Relaxed surfaces of ScCuZn2O4 (P-3m1)

Miller indices refer to the conventional cell with roughly a = 3.2 Å, c = 10.9 Å. A slab's termination, or an adsorbate's site, needn't be the most stable one. Unless it was free, the lattice is the bulk crystal's, which may come from another functional.

A (10-10) slab (4 Cu, 16 O, 4 Sc and 8 Zn atoms), relaxed in r2SCAN:
32
Lattice="3.2251 0 0 0 10.8787 0 0 0 25.1411" pbc="T T F"
O 0 10.01 7.539
Zn 0 8.171 7.752
O 1.613 7.331 8.32
O 1.613 3.671 8.383
Cu 1.613 5.467 8.411
Sc 1.613 0.036 8.47
Zn 0 3.12 9.205
O 0 1.097 9.351
O 1.613 9.874 10.22
Zn 1.613 7.892 10.288
Sc 0 0.081 11.189
O 0 3.609 11.184
Cu 0 5.448 11.168
O 0 7.303 11.163
O 1.613 1.037 12.136
Zn 1.613 3.022 12.065
O 0 9.841 13.005
Zn 0 7.857 13.076
O 1.613 3.576 13.978
Cu 1.613 5.43 13.973
O 1.613 7.27 13.957
Sc 1.613 10.798 13.953
O 0 1.005 14.921
Zn 0 2.987 14.853
O 1.613 9.782 15.79
Zn 1.613 7.758 15.936
Cu 0 5.412 16.73
Sc 0 10.843 16.671
O 0 3.547 16.822
O 0 7.208 16.759
Zn 1.613 2.707 17.389
O 1.613 0.868 17.602

A (11-20) slab (7 Cu, 28 O, 7 Sc and 14 Zn atoms), relaxed in r2SCAN:
56
Lattice="5.5861 0 0 0 10.8787 0 0 0 24.5753" pbc="T T F"
O 5.507 3.631 7.361
O 0.079 7.247 7.361
O 1.727 1.02 7.52
Cu 0 5.439 7.46
O 3.859 9.859 7.52
Sc 0 0 7.665
Zn 1.592 2.886 7.68
Zn 3.994 7.993 7.68
Sc 2.793 0 8.973
Zn 4.628 3.082 8.981
O 2.748 3.596 9.046
O 2.839 7.283 9.046
Zn 0.958 7.796 8.981
O 4.661 1.064 9.07
Cu 2.793 5.439 9.075
O 0.925 9.814 9.07
Sc 0 0 10.718
O 1.856 1.021 10.674
Zn 1.835 2.976 10.691
O 5.558 3.592 10.656
Cu 0 5.439 10.652
O 0.028 7.286 10.656
Zn 3.751 7.902 10.691
O 3.73 9.858 10.674
Sc 2.793 0 12.288
O 4.66 1.039 12.288
Zn 4.646 3.013 12.288
O 2.776 3.598 12.288
Cu 2.793 5.439 12.288
O 2.81 7.281 12.288
Zn 0.94 7.866 12.288
O 0.926 9.84 12.288
Sc 0 0 13.858
O 1.856 1.021 13.901
Zn 1.835 2.976 13.884
O 5.558 3.592 13.919
Cu 0 5.439 13.923
O 0.028 7.286 13.919
Zn 3.751 7.902 13.884
O 3.73 9.858 13.901
O 4.661 1.064 15.506
O 2.748 3.596 15.529
Cu 2.793 5.439 15.501
O 2.839 7.283 15.529
O 0.925 9.814 15.506
Sc 2.793 0 15.602
Zn 4.628 3.082 15.594
Zn 0.958 7.796 15.594
Sc 0 0 16.91
Zn 1.592 2.886 16.895
Zn 3.994 7.993 16.895
O 1.727 1.02 17.055
Cu 0 5.439 17.115
O 3.859 9.859 17.055
O 5.507 3.631 17.215
O 0.079 7.247 17.215

A (11-21) slab (14 Cu, 56 O, 14 Sc and 28 Zn atoms), relaxed in r2SCAN:
112
Lattice="11.1721 0 0 2.793 10.9975 0 0 0 26.0659" pbc="T T F"
O 8.632 1.149 7.486
O 1.547 1.147 7.723
Sc 10.685 1.395 7.691
Zn 7.481 2.586 7.889
O 5.844 3.417 7.905
O 10.993 3.356 8.032
Zn 1.742 2.956 8.241
Cu 5.771 5.203 8.304
Cu 11.044 5.185 8.335
O 11.161 6.986 8.444
O 5.626 7.007 8.462
Zn 9.588 7.915 8.82
Zn 4.043 7.867 8.857
O 9.454 9.766 8.946
O 3.751 9.696 9.009
Sc 5.411 10.951 9.1
Sc 11.099 10.884 9.157
O 4.434 0.812 9.296
Zn 4.776 2.697 9.335
O 10.258 0.953 9.526
O 2.888 3.381 9.637
O 8.295 3.354 9.576
Cu 8.28 5.182 9.794
Zn 10.124 2.993 9.891
Cu 2.854 5.188 9.906
O 8.389 7.004 10.032
Zn 12.115 7.57 10.027
O 2.807 7.004 10.095
Zn 6.516 7.573 10.089
O 6.445 9.508 10.427
O 12.074 9.53 10.399
Sc 8.27 10.55 10.484
Sc 2.79 10.454 10.651
O 1.819 0.581 10.849
O 7.396 0.622 10.765
Zn 7.361 2.556 11.119
Zn 1.955 2.492 11.175
O 5.512 3.114 11.16
O 11.286 3.154 11.373
Cu 5.553 4.939 11.399
Cu 11.246 4.986 11.518
O 11.178 6.815 11.616
O 5.596 6.761 11.678
Zn 9.295 7.374 11.749
Zn 3.729 7.312 11.818
O 3.72 9.246 12.133
O 9.291 9.294 12.063
Sc 11.139 10.273 12.231
Sc 5.601 10.248 12.268
O 4.629 0.302 12.37
O 10.236 0.275 12.423
Zn 4.671 2.229 12.686
O 8.412 2.838 12.746
Zn 10.26 2.173 12.767
O 2.821 2.863 12.859
Cu 8.387 4.66 12.979
Cu 2.785 4.683 13.087
O 8.352 6.479 13.207
O 2.76 6.505 13.32
Zn 12.084 7.17 13.299
Zn 6.501 7.114 13.38
O 12.108 9.068 13.643
O 6.543 9.04 13.695
Sc 2.827 10.067 13.835
Sc 8.364 10.092 13.798
O 7.452 0.097 13.933
O 1.881 0.048 14.003
Zn 7.443 2.03 14.248
Zn 1.877 1.968 14.317
O 5.576 2.581 14.388
O 11.167 2.528 14.45
Cu 11.098 4.357 14.548
Cu 5.619 4.403 14.667
O 11.059 6.188 14.693
O 5.66 6.228 14.906
Zn 3.811 6.786 14.947
Zn 9.217 6.85 14.891
O 9.353 8.761 15.217
O 3.776 8.72 15.301
Sc 11.176 9.886 15.414
Sc 5.695 9.79 15.582
O 7.521 10.832 15.639
O 13.063 10.81 15.667
Zn 4.656 1.769 15.977
Zn 10.229 1.772 16.039
O 2.784 2.339 16.034
O 8.366 2.339 15.971
Cu 8.318 4.155 16.16
Zn 12.22 6.349 16.175
Cu 2.892 4.161 16.271
O 8.284 5.961 16.429
O 2.877 5.988 16.489
O 12.086 8.389 16.54
Zn 6.397 6.646 16.731
O 6.738 8.53 16.769
Sc 2.866 9.456 16.909
Sc 8.554 9.388 16.966
O 4.511 10.574 17.12
O 10.215 10.644 17.057
Zn 1.584 1.428 17.246
Zn 7.129 1.476 17.209
O 5.546 2.335 17.604
O 11.183 2.357 17.622
Cu 11.3 4.158 17.731
Cu 5.401 4.139 17.762
Zn 9.43 6.386 17.825
O 11.351 5.986 18.034
O 5.329 5.925 18.161
Zn 3.691 6.756 18.177
O 9.625 8.195 18.343
Sc 11.659 7.948 18.375
O 2.541 8.193 18.58

A (01-11) slab (8 Cu, 32 O, 8 Sc and 16 Zn atoms), relaxed in r2SCAN with the first 26 atoms held:
64
Lattice="6.4502 0 0 -1.6126 11.2315 0 0 0 25.7212" pbc="T T F"
O 1.613 4.181 11.07
O 4.838 4.181 11.07
O 1.613 10.696 11.32
O 4.838 10.696 11.32
Zn 1.613 8.798 11.807
Zn 4.838 8.798 11.807
Sc 1.613 0.695 11.965
Sc 4.838 0.695 11.965
Zn 0 3.823 12.124
Zn 3.225 3.823 12.124
O 0 1.925 12.611
O 3.225 1.925 12.611
O 0 8.44 12.861
O 3.225 8.44 12.861
Cu 0 6.658 13.318
Cu 3.225 6.658 13.318
O 0 4.875 13.776
O 3.225 4.875 13.776
O 1.613 0.159 14.025
O 4.838 0.159 14.025
Zn 0 9.492 14.513
Zn 3.225 9.492 14.513
Sc 0 1.389 14.671
Sc 3.225 1.389 14.671
Zn 1.613 4.518 14.829
Zn 4.838 4.518 14.829
O 1.006 6.742 7.764
Cu 0.138 5.145 8.046
Cu 2.415 5.575 8.225
O -0.103 3.387 8.379
O 3.148 3.917 8.518
O 3.24 9.987 8.749
O 0.001 9.991 8.763
Zn 0.186 8.065 8.897
Zn 3.275 8.129 9.191
Zn 1.57 3.109 9.291
Zn 4.71 3.16 9.296
Sc 1.615 11.093 9.333
Sc 4.849 11.114 9.317
O 1.627 1.207 9.906
O 4.803 1.209 9.913
O 4.962 7.738 10.093
O 1.693 7.755 10.247
Cu 4.906 5.955 10.572
Cu 1.659 5.967 10.678
O 1.612 2.666 15.342
O 4.837 2.586 15.431
O 1.609 9.066 15.66
O 4.842 9.098 15.657
Cu 1.615 7.265 16.089
Cu 4.836 7.304 16.069
O 0.149 0.784 16.636
O 3.074 0.78 16.634
O 4.838 5.532 16.612
O 1.612 5.487 16.653
Zn 1.85 10.198 17.181
Zn 4.601 10.206 17.193
Sc 1.612 2.094 17.288
Zn -0.034 4.746 17.363
Zn 3.258 4.746 17.362
Sc 4.837 1.745 17.473
O -0.052 3.032 18.051
O 3.277 3.032 18.05
O 3.22 10.876 18.284
